Relaxed structures: Fd-3m Fe3O4(100) on F-43m InP(100)

1 cell of Fe3O4(100) on 2 of InP(100), with [01-1] along [001]; the film is strained by −0.1% and −0.1% in the plane and +0.1% along its normal. The learned potential PET-MAD placed the film on the substrate, for up to three pairs of terminations. DFT then relaxed up to 6 Å on each side of the interface, with the rest of the substrate held and the rest of the film rigid, and the same atoms of each slab alone.

The interface (18 Fe, 16 In, 24 O and 16 P atoms), relaxed in r2SCAN+rVV10:
74
Lattice="4.162 4.162 0 -4.162 4.162 0 0 0 48" pbc="T T F"
In -0.001 0.005 6.921
P 0.001 2.387 7.128
P 0.001 5.946 7.126
In -2.08 6.242 8.681
In 2.078 6.242 8.682
P -2.088 4.161 10.169
P 2.088 4.16 10.169
In 0 0 11.633
In 0 4.162 11.633
P 0 2.081 13.104
P 0 6.243 13.104
In -2.081 2.081 14.576
In 2.081 2.081 14.576
P -2.081 4.162 16.047
P 2.081 4.162 16.047
In 0 0 17.519
In 0 4.162 17.519
P 0 2.081 18.99
P 0 6.243 18.99
In -2.081 2.081 20.462
In 2.081 2.081 20.462
P -2.081 4.162 21.933
P 2.081 4.162 21.933
In 0 0 23.405
In 0 4.162 23.405
P 0 6.234 24.841
P 0.017 2.092 24.913
In 2.028 6.273 26.349
In -2.006 6.112 26.372
P 2.307 4.154 27.766
P -2.307 4.138 27.96
In 0.051 3.477 28.611
Fe 2.976 5.211 29.728
Fe -2.191 4.286 30.602
O 4.11 4.165 30.73
O -0.081 4.257 30.653
O -2.033 6.224 30.718
O 1.889 6.379 30.692
Fe -0.097 6.3 30.882
Fe 1.014 3.146 31.745
Fe -0.035 8.287 32.745
O -0.066 2.058 32.815
O -2.198 4.093 32.773
O 2.094 4.24 32.836
Fe -2.083 2.088 32.873
O -0.018 6.256 32.863
Fe -1.144 5.176 33.881
Fe -0.138 2.071 34.855
Fe 1.994 4.132 34.927
O 3.999 4.231 34.865
O 2.006 6.228 34.903
O 1.936 2.086 34.956
O -0.034 4.102 34.963
Fe 0.923 7.323 35.956
Fe 1.963 2.12 36.998
O -0.078 2.159 36.959
O -2.159 4.24 37.038
Fe -0.118 4.201 36.998
O 1.924 4.162 36.959
O -0.157 6.243 37.038
Fe 3.004 5.242 38.041
O 2.003 2.081 39.043
O -0.157 4.24 39.043
Fe -2.199 4.201 39.083
O 4.084 4.162 39.122
Fe -0.118 6.282 39.083
O 1.924 6.322 39.122
Fe 0.923 3.161 40.125
O -2.238 4.162 41.127
O -0.078 6.322 41.127
O -0.157 2.081 41.206
O 2.003 4.24 41.206
Fe 4.044 4.201 41.167
Fe 1.963 6.282 41.167

The strained slab of Fd-3m Fe3O4(100) alone (18 Fe and 24 O atoms), relaxed in r2SCAN+rVV10:
42
Lattice="4.162 4.162 0 -4.162 4.162 0 0 0 25.6" pbc="T T F"
Fe -0.585 1.57 7.847
O -0.047 4.313 7.873
O -2.013 6.28 7.864
O -2.212 2.334 8.031
O -3.989 4.108 8.045
Fe -1.978 4.35 8.186
Fe -0.073 6.252 8.178
Fe 1.128 3.29 8.894
O -0.007 2.139 9.951
O 2.143 4.31 10.135
O -0.008 6.327 10.145
Fe -0.027 0.084 10.246
Fe -2.081 2.147 10.2
O -2.152 4.172 10.162
Fe -1.068 5.256 11.246
Fe -0.089 2.043 12.088
O 4.094 4.203 12.248
O 2.071 6.17 12.232
O 1.963 2.162 12.288
O -0.05 4.097 12.281
Fe 1.985 4.156 12.279
Fe 1.013 7.272 13.301
O 0.012 2.108 14.304
Fe 2.054 2.069 14.344
O 2.014 4.111 14.304
Fe -0.027 4.15 14.344
O -2.069 4.19 14.383
O -0.067 6.192 14.383
Fe 3.094 5.191 15.386
Fe -2.108 4.15 16.428
O -0.067 4.189 16.388
O -2.069 6.192 16.388
Fe -0.027 6.231 16.428
O 2.014 6.271 16.467
O 0.012 8.273 16.467
Fe 1.013 3.11 17.47
O -2.148 4.111 18.473
Fe 4.135 4.15 18.512
Fe 2.054 6.231 18.512
O 0.012 6.271 18.473
O -0.067 2.03 18.551
O 2.093 4.189 18.551

The interface (18 Fe, 16 In, 24 O and 16 P atoms), relaxed in r2SCAN+rVV10:
74
Lattice="4.162 4.162 0 -4.162 4.162 0 0 0 50.4" pbc="T T F"
P 0.004 6.188 7.24
In -1.606 6.25 9.063
In 1.603 6.253 9.073
P -2.086 4.17 10.474
P 2.081 4.167 10.471
In -0.003 0.025 11.97
In -0.002 4.137 11.965
P 0 2.081 13.434
P 0 6.243 13.434
In -2.081 2.081 14.905
In 2.081 2.081 14.905
P -2.081 4.162 16.377
P 2.081 4.162 16.377
In 0 0 17.849
In 0 4.162 17.849
P 0 2.081 19.32
P 0 6.243 19.32
In -2.081 2.081 20.792
In 2.081 2.081 20.792
P -2.081 4.162 22.263
P 2.081 4.162 22.263
In 0 0 23.735
In 0 4.162 23.735
P 0 2.081 25.206
P 0 6.243 25.206
In -2.056 2.077 26.728
In 2.056 2.076 26.654
P 2.041 4.104 28.159
P -1.988 4.216 28.164
In 0.039 8.141 29.538
In 0.046 4.513 29.815
P -0.772 2.113 30.562
Fe 1.241 6.325 31.678
Fe 0.078 1.277 32.622
O 0.076 7.466 32.695
O -2.092 5.397 32.75
O 2.163 5.124 32.89
Fe 2.204 3.148 33.014
O 0.2 3.151 33.04
Fe -1.004 4.292 33.792
Fe 0.027 7.392 34.775
O -0.039 1.044 34.868
O -2.077 3.196 34.891
Fe 2.137 5.327 34.924
O 0.09 5.371 34.943
O 2.177 3.23 34.987
Fe 1.031 2.129 35.947
Fe -2.1 3.146 36.918
O 0.067 7.298 36.943
O -0.064 3.209 37.035
O -2.04 5.222 37.043
Fe -0.007 5.275 36.956
O 2.037 5.277 36.957
Fe 3.118 4.188 38.013
O -2.045 3.187 39.015
O -0.043 5.189 39.015
O 0.036 1.105 39.094
Fe -0.004 3.147 39.055
O 2.038 3.108 39.094
Fe -2.085 5.228 39.055
Fe 1.037 6.269 40.097
Fe -0.004 1.066 41.139
O 0.036 3.108 41.099
Fe 2.077 3.147 41.139
O -2.124 5.268 41.099
O 2.117 5.189 41.178
O -0.043 7.348 41.178
Fe -1.044 4.188 42.181
O -0.043 1.027 43.184
O 2.117 3.187 43.184
Fe 2.077 5.228 43.223
Fe -0.004 7.309 43.223
O -2.124 3.108 43.262
O 0.036 5.268 43.262

The interface (18 Fe, 16 In, 24 O and 16 P atoms), relaxed in r2SCAN+rVV10:
74
Lattice="4.162 4.162 0 -4.162 4.162 0 0 0 48" pbc="T T F"
In -0.001 0.005 6.588
P 0.001 2.387 6.795
P 0.001 5.946 6.793
In -2.08 6.242 8.348
In 2.078 6.242 8.349
P -2.088 4.161 9.836
P 2.088 4.16 9.837
In 0 0 11.3
In 0 4.162 11.3
P 0 2.081 12.771
P 0 6.243 12.771
In -2.081 2.081 14.243
In 2.081 2.081 14.243
P -2.081 4.162 15.714
P 2.081 4.162 15.714
In 0 0 17.186
In 0 4.162 17.186
P 0 2.081 18.657
P 0 6.243 18.657
In -2.081 2.081 20.129
In 2.081 2.081 20.129
P -2.081 4.162 21.6
P 2.081 4.162 21.6
In 0 0 23.072
In 0 4.162 23.072
P -0.027 2.094 24.54
P 0.033 6.23 24.54
In -2.078 6.243 25.956
In -2.078 2.083 26.078
P 2.302 4.099 27.5
P -2.291 4.227 27.504
In 0.006 4.163 28.536
Fe 3.103 3.257 29.848
Fe -3.087 5.077 29.856
O 1.059 2.946 30.034
O -1.044 5.387 30.031
O -0.896 1.016 30.09
O 0.911 7.317 30.093
Fe -2.075 2.083 31.007
Fe 1.038 3.096 32.008
O 3.045 3.099 32.029
O -3.024 5.236 32.03
Fe -1.01 5.244 32.005
O -0.998 3.192 32.109
O 1.013 5.139 32.107
Fe -4.151 4.167 33.05
Fe -1.041 3.123 34.112
O 1 3.155 34.079
O -0.988 5.165 34.078
Fe 1.065 5.211 34.148
O -1.067 1.083 34.155
O -3.082 3.082 34.155
Fe -2.102 6.214 35.162
O -1.101 3.053 36.165
O -3.182 5.134 36.243
O 1.059 5.213 36.165
Fe 3.101 5.173 36.204
O -1.022 7.294 36.243
Fe 1.02 7.254 36.204
Fe -0.021 4.133 37.246
O 3.14 5.134 38.249
O 0.981 7.294 38.249
O 1.059 3.053 38.328
Fe -3.142 5.173 38.288
O -1.1 5.213 38.328
Fe -1.061 7.254 38.288
Fe 2.06 6.214 39.331
O -3.103 5.213 40.333
O -1.101 7.215 40.333
O -1.022 3.132 40.412
Fe 1.02 3.092 40.373
O 0.98 5.134 40.412
Fe -1.061 5.173 40.373
Fe -0.021 8.295 41.415

The strained slab of Fd-3m Fe3O4(100) alone (18 Fe and 24 O atoms), relaxed in r2SCAN+rVV10:
42
Lattice="4.162 4.162 0 -4.162 4.162 0 0 0 25.6" pbc="T T F"
O 3.232 5.091 7.103
O 0.947 7.376 7.104
O 1.187 2.975 7.199
Fe -3.134 5.172 7.211
O -1.17 5.332 7.202
Fe -1.01 7.296 7.211
Fe -2.072 2.072 7.997
Fe 1.023 3.138 9.101
Fe -1.006 5.167 9.104
O -1.012 3.132 9.23
O -3.073 5.233 9.217
O 1.029 5.173 9.23
O -1.071 7.234 9.218
Fe -4.153 4.153 10.261
Fe -1.029 3.114 11.24
O 1.009 3.152 11.204
O -0.992 5.153 11.205
Fe 1.047 5.191 11.239
O -1.072 1.073 11.342
O -3.07 3.071 11.342
Fe -2.071 6.235 12.299
Fe -1.031 1.032 13.341
Fe -3.112 3.113 13.341
O -1.07 3.074 13.301
O 1.09 5.234 13.301
O -3.151 5.155 13.38
O -0.991 7.315 13.38
Fe 0.01 4.154 14.383
O -0.991 0.993 15.386
O -3.151 3.153 15.386
Fe -3.112 5.194 15.425
Fe -1.031 7.276 15.425
O 1.09 3.074 15.464
O -1.07 5.234 15.464
Fe -2.071 2.073 16.467
Fe 1.05 3.113 17.509
O -0.991 3.153 17.549
O -3.072 5.234 17.47
Fe -1.031 5.194 17.509
O 1.011 5.155 17.549
O -1.07 7.236 17.47
Fe -4.152 4.154 18.551
